Relaxed crystal structures

CaSn3Te4 (P4/mmm), relaxed in r2SCAN+rVV10:
{"group": "P4/mmm", "cell": {"a": 4.483, "c": 12.722}, "sites": [["Ca", "1a", 0, 0, 0], ["Sn", "1b", 0, 0, 0.5], ["Sn", "2h", 0.5, 0.5, 0.2507], ["Te", "1c", 0.5, 0.5, 0], ["Te", "1d", 0.5, 0.5, 0.5], ["Te", "2g", 0, 0, 0.2505]]}
